Relaxed structures: F-43m AgI(110) on I-42d CuAlSe2(110)

3 cells of AgI(110) on 2 of CuAlSe2(110), with [1-1-2] along [1-10]; the film is strained by −1.1% and −2.4% in the plane and +2.5% along its normal. The learned potential PET-MAD placed the film on the substrate, for up to three pairs of terminations. DFT then relaxed up to 6 Å on each side of the interface, with the rest of the substrate held and the rest of the film rigid, and the same atoms of each slab alone.

The interface (24 Ag, 24 Al, 24 Cu, 24 I and 48 Se atoms), relaxed in r2SCAN+rVV10:
144
Lattice="4.59 6.4109 0 -8.9543 6.4109 0 0 0 53.76" pbc="T T F"
Se -3.34 2.434 6.612
Se -5.522 8.845 6.612
Se -7.859 5.699 7.008
Se -1.087 5.699 7.008
Cu -1.486 3.404 7.619
Cu -3.668 9.815 7.619
Al -5.881 6.84 7.653
Al 0.891 6.84 7.653
Cu -6.414 9.324 8.755
Cu 0.358 9.324 8.755
Se -4.434 5.476 8.945
Se 2.338 5.476 8.945
Se 0.108 2.388 9.016
Al -2.228 6.397 8.96
Al 4.544 6.397 8.96
Se -2.075 8.799 9.016
Se -3.317 2.397 10.95
Al -1.056 3.22 10.926
Se -1.074 5.612 10.941
Cu -5.559 6.386 10.868
Cu 1.213 6.386 10.868
Se -5.499 8.808 10.95
Al -3.239 9.631 10.926
Se -3.256 12.023 10.941
Cu 0 0 12.904
Se 0.033 2.411 12.896
Al -4.477 3.205 12.904
Al 2.295 3.205 12.904
Se -4.454 5.603 12.912
Se 2.318 5.603 12.912
Cu -2.182 6.411 12.904
Se -2.149 8.822 12.896
Cu -1.091 3.205 14.876
Se -7.83 5.616 14.884
Se -1.058 5.616 14.884
Al -5.568 6.411 14.876
Al 1.204 6.411 14.876
Se -5.545 8.809 14.867
Se 1.227 8.809 14.867
Cu -3.273 9.616 14.876
Al 0 0 16.847
Cu -4.477 3.206 16.847
Cu 2.295 3.205 16.847
Se -4.444 5.616 16.839
Se 2.328 5.616 16.839
Al -2.182 6.411 16.847
Se 0.023 2.397 16.855
Se -2.159 8.809 16.855
Se -3.353 2.411 18.826
Al -1.091 3.205 18.818
Se -1.068 5.603 18.81
Cu -5.568 6.411 18.818
Cu 1.204 6.411 18.818
Se -5.535 8.822 18.826
Al -3.273 9.616 18.818
Se -3.25 12.014 18.81
Cu 0 0 20.789
Se 0.033 2.411 20.781
Al -4.477 3.206 20.789
Al 2.295 3.205 20.789
Se -4.454 5.603 20.797
Se 2.318 5.603 20.797
Cu -2.182 6.411 20.789
Se -2.149 8.822 20.781
Cu -1.091 3.205 22.76
Se -7.83 5.616 22.768
Se -1.058 5.616 22.768
Al -5.568 6.411 22.76
Al 1.204 6.411 22.76
Se -5.545 8.809 22.752
Se 1.227 8.809 22.752
Cu -3.273 9.616 22.76
Se 0.045 2.399 24.724
Cu -4.477 3.21 24.724
Se -4.445 5.613 24.726
Se 2.323 5.598 24.718
Al 4.576 6.411 24.72
Se -2.15 8.807 24.721
Cu -6.642 9.604 24.744
Al -2.169 6.399 24.761
Se -3.287 2.395 26.648
Al -1.037 3.203 26.707
Cu -5.622 6.36 26.675
Cu 1.325 6.41 26.749
Se -5.514 8.777 26.702
Al -3.266 9.613 26.685
Se -3.324 12.024 26.724
Se -1.029 5.608 26.751
Cu 3.945 6.48 28.163
Se -2.076 8.702 28.543
Al -4.445 3.211 28.571
Al -6.625 9.656 28.615
Se 0.058 2.363 28.695
Se -4.662 5.534 28.677
Cu -2.383 6.244 28.653
Se 1.925 5.542 28.886
Ag -0.943 4.317 30.236
I 1.298 8.708 30.736
Ag 3.381 6.423 30.831
I -5.466 9.061 30.865
Ag -2.658 9.623 30.907
Ag -5.636 5.694 31.082
I -2.507 6.325 31.414
I -8.007 6.706 32.453
I 0.594 4.625 32.929
I -1.285 9.851 33.275
Ag -0.712 7.041 33.633
Ag 1.114 2.506 34.752
Ag -1.348 4.154 35.109
I -3.67 5.749 35.107
I 2.374 7.886 35.107
Ag -2.803 8.428 35.109
I -5.125 10.023 35.107
Ag -4.257 12.702 35.109
I 0.079 4.681 37.466
Ag -5.098 5.223 37.468
I -7.42 6.818 37.466
Ag 0.947 7.36 37.468
I -1.375 8.955 37.466
Ag -6.552 9.496 37.468
Ag -1.348 4.154 39.827
I -3.67 5.749 39.826
I 2.374 7.886 39.826
Ag -2.803 8.428 39.827
I -5.125 10.023 39.826
Ag -4.257 12.702 39.827
I 0.079 4.681 42.185
Ag -5.098 5.223 42.187
I -7.42 6.818 42.185
Ag 0.947 7.36 42.187
I -1.375 8.955 42.185
Ag -6.552 9.496 42.187
I -3.553 5.744 44.474
I 2.492 7.88 44.474
I -5.008 10.017 44.474
Ag -1.121 4.158 44.697
Ag -8.62 6.295 44.697
Ag -2.576 8.432 44.697
Ag 1.51 2.909 45.7
Ag -5.989 5.045 45.7
Ag 0.056 7.183 45.7
I 0.027 4.781 47.138
I -7.472 6.918 47.138
I -1.427 9.055 47.138

The strained slab of F-43m AgI(110) alone (24 Ag and 24 I atoms), relaxed in r2SCAN+rVV10:
48
Lattice="4.59 6.4109 0 -8.9543 6.4109 0 0 0 30.24" pbc="T T F"
I -5.268 10.45 6.649
I -2.341 1.929 6.655
I -3.808 6.156 6.654
Ag 3.858 6.527 7.947
Ag -3.629 8.651 7.93
Ag -2.185 4.394 8.016
Ag -4.863 5.183 9.038
Ag 1.204 7.328 9.02
Ag -6.296 9.446 9.026
I 0.253 4.682 9.31
I -7.27 6.808 9.293
I -1.226 8.943 9.293
Ag -1.338 4.152 11.562
I -3.66 5.747 11.56
I 2.384 7.884 11.56
Ag -2.793 8.426 11.562
I -5.115 10.021 11.56
Ag -4.247 12.7 11.562
I 0.089 4.679 13.92
Ag -5.088 5.22 13.921
I -7.41 6.816 13.92
Ag 0.957 7.357 13.921
I -1.365 8.953 13.92
Ag -6.542 9.494 13.921
Ag -1.338 4.152 16.28
I -3.66 5.747 16.279
I 2.384 7.884 16.279
Ag -2.793 8.426 16.28
I -5.115 10.021 16.279
Ag -4.247 12.7 16.28
I 0.089 4.679 18.638
Ag -5.088 5.22 18.64
I -7.41 6.816 18.638
Ag 0.957 7.357 18.64
I -1.365 8.953 18.638
Ag -6.542 9.494 18.64
I -3.543 5.741 20.927
I 2.502 7.878 20.927
I -4.998 10.015 20.927
Ag -1.111 4.156 21.15
Ag -8.61 6.293 21.15
Ag -2.566 8.43 21.15
Ag 1.52 2.906 22.153
Ag -5.979 5.043 22.153
Ag 0.066 7.18 22.153
I 0.037 4.779 23.591
I -7.462 6.915 23.591
I -1.417 9.053 23.591
